Relaxed structures: Fr2NaAsBr6

One point defect at a time was put into Fr2NaAsBr6: Na vacancy; Fr vacancy. The perfect cell has 40 atoms. Its lattice was held, and the atoms relaxed.

Fr2NaAsBr6 (Fm-3m), relaxed in r2SCAN (our DFT code):
{"group": "Fm-3m", "cell": {"a": 11.184}, "sites": [["As", "4b", 0, 0, 0.5], ["Br", "24e", 0, 0, 0.2621], ["Fr", "8c", 0.25, 0.25, 0.25], ["Na", "4a", 0, 0, 0]]}

Fr2NaAsBr6 (Fm-3m), relaxed in PBEsol (our DFT code):
{"group": "Fm-3m", "cell": {"a": 11.053}, "sites": [["As", "4b", 0, 0, 0.5], ["Br", "24e", 0, 0, 0.2617], ["Fr", "8c", 0.25, 0.25, 0.25], ["Na", "4a", 0, 0, 0]]}

Fr2NaAsBr6 (Fm-3m), relaxed in optPBE-vdW (VASP):
{"group": "Fm-3m", "cell": {"a": 11.258}, "sites": [["As", "4b", 0, 0, 0.5], ["Br", "24e", 0, 0, 0.2607], ["Fr", "8c", 0.25, 0.25, 0.25], ["Na", "4a", 0, 0, 0]]}

A neutral Na vacancy in Fr2NaAsBr6 (Fm-3m), 40-atom cell, relaxed in r2SCAN (our DFT code):
{"group": "Pm-3m", "cell": {"a": 11.184}, "sites": [["As", "1b", 0.5, 0.5, 0.5], ["As", "3d", 0, 0, 0.5], ["Br", "6e", 0, 0, 0.2664], ["Br", "6f", 0.2617, 0.5, 0.5], ["Br", "12h", 0, 0.2368, 0.5], ["Fr", "8g", 0.2477, 0.2477, 0.2477], ["Na", "3c", 0, 0.5, 0.5]]}

A neutral Na vacancy in Fr2NaAsBr6 (Fm-3m), 40-atom cell, relaxed in PBEsol (our DFT code):
{"group": "Pm-3m", "cell": {"a": 11.053}, "sites": [["As", "1b", 0.5, 0.5, 0.5], ["As", "3d", 0, 0, 0.5], ["Br", "6e", 0, 0, 0.2651], ["Br", "6f", 0.2616, 0.5, 0.5], ["Br", "12h", 0, 0.2375, 0.5], ["Fr", "8g", 0.2483, 0.2483, 0.2483], ["Na", "3c", 0, 0.5, 0.5]]}

A neutral Na vacancy in Fr2NaAsBr6 (Fm-3m), 40-atom cell, relaxed in optPBE-vdW (VASP):
{"group": "Pm-3m", "cell": {"a": 11.258}, "sites": [["As", "1b", 0.5, 0.5, 0.5], ["As", "3d", 0, 0, 0.5], ["Br", "6e", 0, 0, 0.2637], ["Br", "6f", 0.2605, 0.5, 0.5], ["Br", "12h", 0, 0.2385, 0.5], ["Fr", "8g", 0.2479, 0.2479, 0.2479], ["Na", "3c", 0, 0.5, 0.5]]}

A neutral Fr vacancy in Fr2NaAsBr6 (Fm-3m), 40-atom cell, spin-polarized, relaxed in r2SCAN (our DFT code):
{"group": "P-43m", "cell": {"a": 11.184}, "sites": [["As", "4e", 0.2498, 0.2498, 0.2498], ["Br", "12i", 0.0177, 0.2534, 0.2534], ["Br", "12i", 0.2513, 0.2513, 0.4902], ["Fr", "1b", 0.5, 0.5, 0.5], ["Fr", "3c", 0, 0.5, 0.5], ["Fr", "3d", 0, 0, 0.5], ["Na", "4e", 0.2458, 0.2458, 0.7542]]}

A neutral Fr vacancy in Fr2NaAsBr6 (Fm-3m), 40-atom cell, spin-polarized, relaxed in PBEsol (our DFT code):
{"group": "P-43m", "cell": {"a": 11.053}, "sites": [["As", "4e", 0.2528, 0.2528, 0.2528], ["Br", "12i", 0.0184, 0.2568, 0.2568], ["Br", "12i", 0.2536, 0.2536, 0.4917], ["Fr", "1b", 0.5, 0.5, 0.5], ["Fr", "3c", 0, 0.5, 0.5], ["Fr", "3d", 0, 0, 0.5], ["Na", "4e", 0.2424, 0.2424, 0.7576]]}

A neutral Fr vacancy in Fr2NaAsBr6 (Fm-3m), 40-atom cell, spin-polarized, relaxed in optPBE-vdW (VASP):
{"group": "P-43m", "cell": {"a": 11.258}, "sites": [["As", "4e", 0.2494, 0.2494, 0.2494], ["Br", "12i", 0.0153, 0.253, 0.253], ["Br", "12i", 0.2513, 0.2513, 0.4914], ["Fr", "1b", 0.5, 0.5, 0.5], ["Fr", "3c", 0, 0.5, 0.5], ["Fr", "3d", 0, 0, 0.5], ["Na", "4e", 0.2457, 0.2457, 0.7543]]}
